Relaxed structures: Fm-3m Al(100) on P4/nmm LiOH(001)

8 cells of Al(100) on 5 of LiOH(001), with [010] along [120]; the film is strained by −1.5% and −1.5% in the plane and +1.8% along its normal. The learned potential PET-MAD placed the film on the substrate, for up to three pairs of terminations. DFT then relaxed up to 6 Å on each side of the interface, with the rest of the substrate held and the rest of the film rigid, and the same atoms of each slab alone.

The interface (Al48H50Li50O50), relaxed in r2SCAN+rVV10:
198
Lattice="3.5046 7.0091 0 -7.0091 3.5046 0 0 0 46.08" pbc="T T F"
H -0.001 1.744 6.785
H -3.505 5.248 6.785
H -0.001 5.248 6.785
H -3.505 8.753 6.785
H 0 8.753 6.785
O 0.003 1.748 7.741
O -3.501 5.253 7.741
O 0.003 5.253 7.741
O -3.501 8.757 7.741
O 0.003 8.757 7.741
Li -1.751 1.75 8.58
Li -3.503 3.501 8.582
Li 0.002 3.501 8.582
Li -5.255 5.254 8.58
Li -1.751 5.254 8.58
Li 1.754 5.254 8.58
Li -3.503 7.006 8.582
Li 0.002 7.006 8.582
Li -1.751 8.759 8.58
Li -3.503 10.51 8.582
O -5.253 3.502 9.424
O -1.749 3.502 9.424
O -5.253 7.006 9.424
O -1.749 7.006 9.424
O 1.756 7.006 9.424
H -5.268 3.493 10.384
H -1.763 3.493 10.384
H 1.741 3.493 10.384
H -1.763 6.997 10.384
H 1.742 6.997 10.384
H -0.009 1.746 10.861
H -3.513 5.251 10.861
H -0.009 5.251 10.861
H -3.513 8.755 10.861
H -0.009 8.755 10.861
O -3.505 1.752 11.82
O 0 1.752 11.82
O -3.505 5.257 11.82
O 0 5.257 11.82
O -3.505 8.761 11.82
Li 0 0 12.663
Li -1.752 1.752 12.663
Li -3.505 3.505 12.663
Li 0 3.505 12.663
Li -5.257 5.257 12.663
Li -1.752 5.257 12.663
Li 1.752 5.257 12.663
Li -3.505 7.009 12.663
Li 0 7.009 12.663
Li -1.752 8.761 12.663
O -5.257 3.505 13.505
O -1.752 3.505 13.505
O 1.752 3.505 13.505
O -1.752 7.009 13.505
O 1.752 7.009 13.505
H -5.257 3.505 14.469
H -1.752 3.505 14.469
H 1.752 3.505 14.469
H -1.752 7.009 14.469
H 1.752 7.009 14.469
H -3.505 1.752 14.943
H 0 1.752 14.943
H -3.505 5.257 14.943
H 0 5.257 14.943
H -3.505 8.761 14.943
O -3.505 1.752 15.907
O 0 1.752 15.907
O -3.505 5.257 15.907
O 0 5.257 15.907
O -3.505 8.761 15.907
Li 0 0 16.749
Li -1.752 1.752 16.749
Li -3.505 3.505 16.749
Li 0 3.505 16.749
Li -5.257 5.257 16.749
Li -1.752 5.257 16.749
Li 1.752 5.257 16.749
Li -3.505 7.009 16.749
Li 0 7.009 16.749
Li -1.752 8.761 16.749
O -5.257 3.505 17.591
O -1.752 3.505 17.591
O 1.752 3.505 17.591
O -1.752 7.009 17.591
O 1.752 7.009 17.591
H -5.257 3.505 18.555
H -1.752 3.505 18.555
H 1.752 3.505 18.555
H -1.752 7.009 18.555
H 1.752 7.009 18.555
H -3.505 1.752 19.03
H 0 1.752 19.03
H -3.505 5.257 19.03
H 0 5.257 19.03
H -3.505 8.761 19.03
O -3.505 1.752 19.993
O 0 1.752 19.993
O -3.505 5.257 19.993
O 0 5.257 19.993
O -3.505 8.761 19.993
Li 0 0 20.836
Li -1.752 1.752 20.836
Li -3.505 3.505 20.836
Li 0 3.505 20.836
Li -5.257 5.257 20.836
Li -1.752 5.257 20.836
Li 1.752 5.257 20.836
Li -3.505 7.009 20.836
Li 0 7.009 20.836
Li -1.752 8.761 20.836
O -5.257 3.505 21.678
O -1.752 3.505 21.678
O 1.752 3.505 21.678
O -1.752 7.009 21.678
O 1.752 7.009 21.678
H -5.267 3.503 22.638
H -1.757 3.5 22.638
H 1.751 3.505 22.638
H -1.753 7.003 22.638
H 1.743 7.008 22.638
H -3.497 1.807 23.105
H 0.073 1.769 23.099
H -0.024 5.236 23.095
H -3.467 8.711 23.089
H -3.49 5.226 23.163
O -3.474 8.742 24.049
O -3.481 1.768 24.064
O 0.045 1.756 24.059
O -3.48 5.243 24.123
O 0.011 5.25 24.055
Li -1.719 1.75 24.869
Li -6.987 3.497 24.858
Li 0.03 3.504 24.9
Li -1.723 5.245 24.948
Li 1.776 5.255 24.859
Li -3.474 7.005 24.936
Li 0.026 7.011 24.867
Li -1.728 8.757 24.897
Li -3.485 3.495 24.974
Li -5.234 5.257 24.96
O -5.259 3.488 25.746
O -1.711 3.482 25.749
O -5.236 7.029 25.743
O -1.71 7.014 25.74
O 1.78 7.004 25.704
H -5.423 3.449 26.692
H -1.658 3.364 26.701
H 1.782 3.661 26.694
H -1.615 7.019 26.697
H 1.757 7.001 26.664
Al -1.059 1.744 29.097
Al -4.527 3.48 29.132
Al -1.92 4.388 29.122
Al 0.713 5.231 29.088
Al -5.439 6.089 29.119
Al -2.825 6.997 29.113
Al -0.178 7.859 29.094
Al -3.665 9.629 29.092
Al -2.795 2.609 31.146
Al -0.172 3.487 31.141
Al -6.307 4.359 31.145
Al -1.047 6.119 31.14
Al 1.581 6.99 31.13
Al -4.556 7.868 31.139
Al -1.924 8.742 31.142
Al -3.677 5.24 31.153
Al -1.046 1.733 33.172
Al -4.554 3.487 33.173
Al -1.926 4.362 33.173
Al 0.702 5.24 33.17
Al -5.429 6.116 33.173
Al -2.8 6.99 33.173
Al -0.171 7.869 33.172
Al -3.678 9.617 33.171
Al -2.801 2.61 35.244
Al -0.173 3.486 35.244
Al -6.306 4.362 35.244
Al -3.677 5.239 35.244
Al -1.049 6.115 35.244
Al 1.58 6.991 35.244
Al -4.553 7.867 35.244
Al -1.925 8.743 35.244
Al -1.052 1.733 37.283
Al -4.556 3.485 37.283
Al -1.928 4.362 37.283
Al 0.7 5.238 37.283
Al -5.433 6.114 37.283
Al -2.804 6.99 37.283
Al -0.176 7.866 37.283
Al -3.68 9.618 37.283
Al -2.804 2.609 39.335
Al -0.175 3.485 39.335
Al -6.308 4.361 39.335
Al -3.68 5.237 39.335
Al -1.051 6.113 39.335
Al 1.577 6.989 39.335
Al -4.556 7.865 39.335
Al -1.927 8.742 39.335

The strained slab of Fm-3m Al(100) alone (Al48), relaxed in r2SCAN+rVV10:
48
Lattice="3.5046 7.0091 0 -7.0091 3.5046 0 0 0 24" pbc="T T F"
Al -1.048 1.734 6.897
Al -4.552 3.486 6.897
Al -1.924 4.362 6.897
Al 0.705 5.238 6.897
Al -5.428 6.114 6.897
Al -2.8 6.99 6.897
Al -0.172 7.867 6.897
Al -3.676 9.619 6.897
Al -2.8 2.61 8.93
Al -0.171 3.486 8.93
Al -6.304 4.362 8.93
Al -3.676 5.238 8.93
Al -1.047 6.114 8.93
Al 1.581 6.99 8.93
Al -4.552 7.867 8.93
Al -1.924 8.743 8.93
Al -1.047 1.733 10.952
Al -4.552 3.486 10.952
Al -1.923 4.362 10.952
Al 0.705 5.238 10.952
Al -5.428 6.114 10.952
Al -2.799 6.99 10.952
Al -0.171 7.866 10.952
Al -3.676 9.619 10.952
Al -2.799 2.609 13.019
Al -0.17 3.486 13.019
Al -6.303 4.362 13.019
Al -3.675 5.238 13.019
Al -1.046 6.114 13.019
Al 1.582 6.99 13.019
Al -4.551 7.866 13.019
Al -1.922 8.742 13.019
Al -1.05 1.732 15.058
Al -4.554 3.485 15.058
Al -1.926 4.361 15.058
Al 0.703 5.237 15.058
Al -5.43 6.113 15.058
Al -2.802 6.989 15.058
Al -0.173 7.865 15.058
Al -3.678 9.618 15.058
Al -2.801 2.608 17.11
Al -0.173 3.484 17.11
Al -6.306 4.36 17.11
Al -3.677 5.236 17.11
Al -1.049 6.112 17.11
Al 1.58 6.989 17.11
Al -4.553 7.865 17.11
Al -1.925 8.741 17.11
